Relaxed structures from a DFT study of Ti on Hf's site in a stack of monoclinic HfO2(010) between Mo(110) electrodes with 5.6 more O per nm²

They can include metastable forms and reference structures, such as a clean host or a free molecule. Learned potentials proposed many of the starting structures, and made any amorphous part.

A periodic cell (Hf55Mo75O124Ti), relaxed in r2SCAN:
255
Lattice="10.59 0 0 -1.6816 10.0883 0 -0.1836 -0.7258 30.254" pbc="T T T"
Mo 7.856 5.643 0.013
Mo 7.558 0.496 0.108
Mo 4.971 2.489 0.055
Mo 7.63 3.089 0.095
Mo -0.213 3.833 0.129
Mo -0.07 6.459 0.08
Mo 8.113 8.348 0.065
Mo 0.19 9.115 0.12
Mo 3.744 3.441 2.144
Mo 3.986 6.126 2.131
Mo 4.219 8.792 2.123
Mo 0.766 0.048 2.166
Mo 3.475 0.726 2.178
Mo 6.17 1.39 2.156
Mo 8.953 2.096 2.247
Mo 1.016 2.721 2.183
Mo 6.441 4.11 2.25
Mo 1.288 5.452 2.226
Mo 6.656 6.789 2.218
Mo -1.187 7.425 2.231
Mo 1.521 8.106 2.215
Mo 6.98 9.499 2.158
Mo 9.126 4.779 2.252
Mo 7.408 0.416 4.395
Mo 10.105 1.077 4.409
Mo 2.248 1.757 4.392
Mo 4.944 2.426 4.384
Mo 7.657 3.106 4.398
Mo -0.205 3.774 4.44
Mo 2.509 4.464 4.395
Mo 5.185 5.112 4.411
Mo 7.919 5.786 4.442
Mo 0.043 6.452 4.446
Mo 2.768 7.149 4.411
Mo 5.471 7.804 4.399
Mo 8.189 8.482 4.437
Mo 0.3 9.143 4.427
Mo 3.022 9.819 4.378
Mo 6.197 1.399 6.539
Mo 3.501 0.762 6.604
Mo 8.913 2.076 6.623
Mo 1.056 2.779 6.558
Mo 6.405 4.097 6.583
Mo 9.16 4.786 6.643
Mo 6.668 6.783 6.631
Mo 1.525 8.151 6.636
Mo 4.245 8.827 6.626
Mo 6.951 9.455 6.637
Mo 0.769 0.051 6.661
Mo 3.725 3.452 6.658
Mo 1.268 5.472 6.673
Mo 3.964 6.139 6.67
Mo -1.202 7.44 6.693
Mo 10.19 1.306 8.695
Mo 7.574 2.962 8.727
Mo 0.263 9.209 8.733
Mo 3.069 9.858 8.674
Mo 7.408 0.408 8.849
Mo 2.25 1.739 8.809
Mo 5.025 2.393 8.757
Mo 2.415 4.319 8.83
Mo 7.86 5.642 8.752
Mo -0.211 3.918 8.873
Mo 5.28 5.098 8.872
Mo 2.699 7.248 8.889
Mo 5.462 7.769 8.859
Mo 8.002 8.45 8.917
Mo 0.071 6.556 8.955
O 9.32 0.093 10.004
O 3.544 5.471 10.065
O 9.41 5.436 10.224
O -0.904 8.164 10.202
O -0.285 2.554 10.55
O 4.057 7.931 10.526
O 2.16 0.273 10.616
O 2.403 2.918 10.558
O 1.368 7.118 10.647
O 6.802 7.847 10.586
O 5.07 2.861 10.748
O 7.672 2.993 10.736
O 6.489 5.235 10.655
O 6.997 0.365 10.934
Hf 8.743 1.442 11.544
Hf 3.69 1.5 11.513
Hf 8.015 6.388 11.564
Hf 2.915 6.444 11.751
Hf 0.299 8.694 11.895
Hf 0.957 3.426 11.976
Ti 6.344 3.644 11.965
Hf 5.468 8.74 11.983
O 2.076 9.717 12.482
O 2.598 4.688 12.638
O 8.86 -0.291 12.693
O 7.918 4.773 12.744
O -1.186 7.359 12.865
O 2.249 2.192 13.047
O -0.429 2.24 13.057
O 4.883 2.261 13.124
O 7.51 2.319 13.133
O 6.758 7.305 13.115
O 4.127 7.373 13.085
O 1.486 7.361 13.167
O 0.043 4.751 13.294
O 5.333 4.768 13.309
O -0.653 9.76 13.39
O 6.293 -0.312 13.563
Hf 3.691 3.677 14.097
Hf 8.947 3.683 14.108
Hf 8.168 8.709 14.067
Hf 2.87 8.773 14.165
Hf 0.152 6.432 14.524
Hf 0.975 1.365 14.578
Hf 6.262 1.448 14.579
Hf 5.475 6.434 14.556
O 9.855 0.331 15.228
O 4.493 0.395 15.234
O 3.722 5.406 15.207
O 9.023 5.404 15.221
O 2.4 2.788 15.57
O 7.708 2.811 15.624
O -1.04 7.83 15.626
O 1.596 7.858 15.643
O 6.895 7.851 15.603
O -0.238 2.798 15.669
O 5.04 2.841 15.712
O 4.242 7.836 15.688
O 1.079 5.391 15.993
O 6.377 5.388 16.033
O 1.883 0.36 16.08
O 7.174 0.387 16.102
Hf 3.623 1.439 16.738
Hf 8.934 1.41 16.71
Hf 2.814 6.46 16.704
Hf 8.106 6.465 16.701
Hf 1.048 3.671 17.132
Hf 0.226 8.698 17.143
Hf 5.521 8.72 17.146
Hf 6.354 3.67 17.164
O 3.641 -0.318 17.82
O 8.949 -0.325 17.81
O 2.799 4.714 17.792
O 8.095 4.728 17.81
O -0.371 2.283 18.189
O 4.922 2.281 18.213
O -1.204 7.335 18.17
O 4.084 7.329 18.198
O 2.266 2.293 18.266
O 7.575 2.285 18.277
O 1.444 7.316 18.276
O 6.739 7.323 18.267
O 0.155 4.728 18.631
O 1.01 -0.332 18.665
O 6.301 -0.336 18.673
O 5.444 4.73 18.652
Hf 3.702 3.691 19.309
Hf 9 3.68 19.297
Hf 2.864 8.72 19.305
Hf 8.165 8.72 19.301
Hf 0.992 1.408 19.738
Hf 6.293 1.412 19.746
Hf 0.16 6.455 19.745
Hf 5.445 6.473 19.739
O 4.549 0.363 20.418
O 9.842 0.37 20.401
O 3.697 5.424 20.4
O 8.998 5.424 20.389
O 2.427 2.803 20.788
O 7.719 2.814 20.777
O 1.582 7.86 20.788
O 6.873 7.867 20.78
O -0.223 2.811 20.857
O 5.069 2.809 20.862
O 4.227 7.847 20.89
O -1.062 7.85 20.863
O 1.065 5.41 21.239
O 6.35 5.425 21.234
O 1.9 0.375 21.258
O 7.2 0.374 21.253
Hf 3.645 1.415 21.9
Hf 8.942 1.431 21.896
Hf 2.799 6.475 21.914
Hf 8.09 6.478 21.888
Hf 1.068 3.657 22.329
Hf 6.354 3.685 22.316
Hf 0.226 8.717 22.336
Hf 5.506 8.724 22.347
O 3.639 -0.306 23.039
O 8.938 -0.301 23.017
O 2.806 4.727 22.993
O 8.098 4.737 22.964
O -0.352 2.272 23.376
O 4.924 2.285 23.371
O 7.576 2.294 23.42
O -1.213 7.35 23.382
O 1.433 7.331 23.431
O 4.068 7.345 23.43
O 6.723 7.334 23.436
O 2.286 2.285 23.48
O 6.264 -0.307 23.828
O 0.163 4.726 23.807
O 5.446 4.726 23.827
O 1.031 -0.315 23.862
Hf 3.7 3.68 24.479
Hf 9.002 3.695 24.451
Hf 2.87 8.764 24.531
Hf 8.184 8.753 24.471
Hf 6.272 1.448 24.908
Hf 0.165 6.438 24.905
Hf 5.455 6.451 24.933
Hf 1.031 1.397 24.989
O 3.729 5.364 25.634
O 9.007 5.427 25.57
O 9.952 0.319 25.692
O 4.607 0.364 25.734
O 7.682 2.874 25.891
O 1.599 7.804 25.922
O 6.931 7.871 25.913
O -0.266 2.813 25.987
O 5.079 2.825 26.013
O 2.38 2.878 25.998
O -1.02 7.852 26.09
O 4.254 7.776 26.187
O 7.294 0.341 26.27
O 1.031 5.41 26.436
O 6.399 5.477 26.419
O 2.087 0.364 26.48
Hf 8.88 1.519 27.04
Hf 2.785 6.37 27.124
Hf 8.158 6.504 27.122
Hf 3.683 1.67 27.153
Hf 0.3 8.653 27.433
Hf 5.684 8.761 27.377
Hf 6.418 3.741 27.514
Hf 0.877 3.615 27.58
O 8.078 4.837 28.234
O 7.393 2.191 28.328
O 8.704 -0.09 28.395
O -0.459 2.24 28.494
O 2.167 2.35 28.523
O 4.725 3.061 28.507
O 2.138 4.948 28.543
O 6.802 7.385 28.491
O 1.97 7.803 28.453
O -0.891 7.21 28.658
O 3.936 0.484 28.847
O 4.212 6.069 28.837
O 1.103 -0.272 28.934
O 4.495 8.796 29.037
Mo 9.922 0.384 30.08
Mo 2.126 1.008 30.209
Mo 2.178 3.668 30.24
Mo 5.011 4.465 30.176
Mo 2.478 6.349 30.173
Mo 5.387 7.075 30.183
Mo 2.663 9.001 30.195

A periodic cell (Hf55Mo75O124Ti), relaxed in r2SCAN:
255
Lattice="10.59 0 0 -1.6816 10.0883 0 -0.1836 -0.7258 30.254" pbc="T T T"
Mo 7.864 5.638 0.013
Mo 7.562 0.49 0.104
Mo 4.971 2.477 0.052
Mo 7.631 3.082 0.093
Mo -0.213 3.831 0.119
Mo -0.065 6.447 0.071
Mo 8.12 8.341 0.059
Mo 0.195 9.107 0.116
Mo 3.746 3.427 2.139
Mo 3.991 6.116 2.125
Mo 4.225 8.78 2.118
Mo 6.986 9.488 2.149
Mo 0.772 0.037 2.163
Mo 3.479 0.713 2.175
Mo 6.173 1.381 2.151
Mo 8.962 2.086 2.238
Mo 1.023 2.71 2.177
Mo 6.443 4.097 2.243
Mo 1.292 5.438 2.219
Mo 6.661 6.777 2.209
Mo -1.181 7.414 2.222
Mo 1.525 8.092 2.212
Mo 9.134 4.768 2.252
Mo 7.418 0.399 4.378
Mo 10.112 1.064 4.401
Mo 2.251 1.741 4.386
Mo 4.947 2.406 4.384
Mo 7.663 3.087 4.394
Mo -0.193 3.76 4.429
Mo 2.515 4.449 4.391
Mo 5.19 5.097 4.404
Mo 7.936 5.778 4.424
Mo 0.053 6.435 4.445
Mo 2.768 7.127 4.396
Mo 5.48 7.79 4.388
Mo 8.192 8.462 4.43
Mo 0.301 9.126 4.426
Mo 3.025 9.802 4.371
Mo 6.439 4.109 6.526
Mo 3.488 0.722 6.608
Mo 6.201 1.369 6.554
Mo 8.931 2.059 6.605
Mo 1.06 2.757 6.557
Mo 9.17 4.76 6.631
Mo 6.67 6.768 6.642
Mo 1.522 8.126 6.632
Mo 4.25 8.78 6.582
Mo 6.968 9.453 6.619
Mo 0.778 0.019 6.652
Mo 3.726 3.422 6.654
Mo 1.282 5.454 6.675
Mo 3.975 6.114 6.677
Mo -1.204 7.411 6.694
Mo 5.126 2.501 8.645
Mo 3.036 9.756 8.63
Mo 10.231 1.29 8.709
Mo 7.572 2.962 8.722
Mo 7.853 5.609 8.747
Mo 7.437 0.358 8.802
Mo 2.184 1.697 8.845
Mo 5.474 7.812 8.836
Mo 0.206 9.151 8.76
Mo -0.184 3.891 8.87
Mo 2.418 4.279 8.861
Mo 5.267 4.995 8.925
Mo 0.091 6.512 8.927
Mo 2.72 7.232 8.881
Mo 7.985 8.455 8.924
O 9.406 0.088 10.04
O 4.51 1.176 10.021
O 3.556 5.457 10.088
O 9.429 5.387 10.205
O -1.012 8.06 10.32
O -0.325 2.589 10.573
O 2.447 2.88 10.6
O 4.074 7.899 10.557
O 6.798 7.879 10.59
O 2.074 0.19 10.654
O 7.542 2.936 10.749
O 6.542 5.283 10.679
O 1.36 7.13 10.659
O 7.049 0.334 10.893
Hf 8.732 1.431 11.536
Hf 8.093 6.497 11.485
Hf 3.532 1.378 11.7
Hf 2.917 6.465 11.748
Hf 0.245 8.619 11.926
Hf 0.947 3.462 11.977
Ti 6.5 3.827 12.023
Hf 5.463 8.74 11.981
O 2.614 4.697 12.632
O 1.991 9.663 12.57
O 8.84 -0.262 12.726
O 7.981 4.83 12.727
O 4.921 2.401 12.865
O -1.186 7.352 12.932
O 2.213 2.242 13.131
O -0.419 2.255 13.065
O 6.767 7.328 13.114
O 4.119 7.389 13.113
O 7.55 2.367 13.174
O 1.485 7.321 13.198
O 0.059 4.762 13.322
O 5.356 4.827 13.346
O 1.005 -0.318 13.414
O 6.249 -0.277 13.526
Hf 3.709 3.727 14.09
Hf 8.978 3.685 14.136
Hf 8.155 8.731 14.089
Hf 2.865 8.75 14.206
Hf 0.954 1.377 14.606
Hf 6.279 1.459 14.56
Hf 0.148 6.441 14.561
Hf 5.483 6.482 14.568
O 4.469 0.448 15.176
O 3.711 5.436 15.209
O 9.017 5.413 15.243
O 9.838 0.35 15.256
O 2.411 2.819 15.597
O 7.715 2.833 15.648
O 5.058 2.856 15.642
O 6.888 7.874 15.617
O -0.242 2.819 15.684
O -1.049 7.846 15.655
O 1.588 7.87 15.667
O 4.233 7.868 15.707
O 1.076 5.404 16.026
O 6.366 5.415 16.047
O 1.877 0.377 16.097
O 7.158 0.406 16.08
Hf 8.924 1.433 16.732
Hf 3.622 1.454 16.726
Hf 2.81 6.469 16.729
Hf 8.101 6.481 16.719
Hf 1.057 3.68 17.151
Hf 6.354 3.688 17.156
Hf 0.22 8.715 17.162
Hf 5.517 8.741 17.164
O 3.651 -0.306 17.808
O 8.932 -0.303 17.826
O 2.802 4.728 17.809
O 8.088 4.741 17.82
O -0.369 2.296 18.198
O 4.926 2.305 18.18
O -1.209 7.347 18.188
O 4.084 7.344 18.207
O 2.274 2.301 18.279
O 7.572 2.299 18.284
O 1.441 7.332 18.288
O 6.733 7.341 18.273
O 0.155 4.739 18.643
O 1.006 -0.318 18.675
O 6.293 -0.316 18.672
O 5.446 4.741 18.655
Hf 3.708 3.697 19.318
Hf 9 3.695 19.309
Hf 2.86 8.735 19.313
Hf 8.161 8.734 19.316
Hf 5.444 6.481 19.748
Hf 0.994 1.422 19.752
Hf 6.295 1.427 19.754
Hf 0.158 6.466 19.758
O 4.543 0.382 20.412
O 9.842 0.383 20.41
O 3.698 5.433 20.405
O 8.997 5.435 20.398
O 2.429 2.814 20.795
O 7.72 2.824 20.782
O 1.581 7.872 20.794
O 6.872 7.876 20.785
O -0.223 2.823 20.862
O 5.071 2.82 20.857
O -1.066 7.863 20.87
O 4.224 7.861 20.89
O 1.064 5.421 21.246
O 6.35 5.435 21.238
O 1.899 0.384 21.263
O 7.197 0.384 21.251
Hf 3.642 1.423 21.909
Hf 8.941 1.441 21.906
Hf 2.798 6.484 21.921
Hf 8.088 6.489 21.899
Hf 1.068 3.666 22.338
Hf 6.354 3.694 22.323
Hf 0.226 8.726 22.345
Hf 5.504 8.733 22.352
O 3.64 -0.299 23.04
O 8.936 -0.293 23.02
O 2.806 4.735 22.997
O 8.097 4.744 22.969
O -0.351 2.28 23.378
O 4.925 2.293 23.369
O 7.576 2.301 23.421
O 1.433 7.338 23.433
O 6.722 7.342 23.438
O -1.213 7.356 23.385
O 4.069 7.353 23.429
O 2.287 2.292 23.482
O 6.262 -0.298 23.826
O 0.162 4.734 23.81
O 5.446 4.734 23.828
O 1.03 -0.307 23.863
Hf 3.701 3.685 24.484
Hf 9.003 3.702 24.458
Hf 2.872 8.768 24.537
Hf 8.185 8.759 24.477
Hf 6.273 1.454 24.913
Hf 0.167 6.444 24.912
Hf 5.457 6.456 24.939
Hf 1.033 1.403 24.996
O 3.731 5.37 25.633
O 9.009 5.432 25.572
O 9.953 0.324 25.693
O 4.609 0.368 25.733
O 7.682 2.877 25.891
O 1.6 7.808 25.922
O 6.932 7.874 25.914
O -0.267 2.818 25.987
O 5.079 2.831 26.011
O 2.381 2.881 25.997
O -1.02 7.859 26.087
O 4.254 7.781 26.183
O 7.296 0.341 26.266
O 1.031 5.413 26.438
O 6.401 5.478 26.417
O 2.087 0.367 26.479
Hf 8.879 1.521 27.041
Hf 2.785 6.37 27.129
Hf 8.161 6.507 27.127
Hf 3.683 1.672 27.155
Hf 0.302 8.655 27.437
Hf 5.685 8.762 27.379
Hf 6.419 3.744 27.518
Hf 0.874 3.617 27.587
O 8.08 4.835 28.23
O 7.391 2.189 28.323
O 8.703 -0.09 28.392
O 1.972 7.802 28.449
O -0.455 2.233 28.491
O 2.167 2.345 28.52
O 4.726 3.054 28.505
O 2.143 4.943 28.54
O 6.803 7.384 28.487
O -0.887 7.207 28.648
O 3.939 0.475 28.837
O 4.214 6.065 28.83
O 1.102 -0.276 28.934
O 4.497 8.788 29.036
Mo 9.921 0.382 30.081
Mo 2.132 0.999 30.208
Mo 2.184 3.662 30.238
Mo 5.011 4.455 30.174
Mo 2.485 6.337 30.175
Mo 5.39 7.064 30.18
Mo 2.666 8.996 30.193
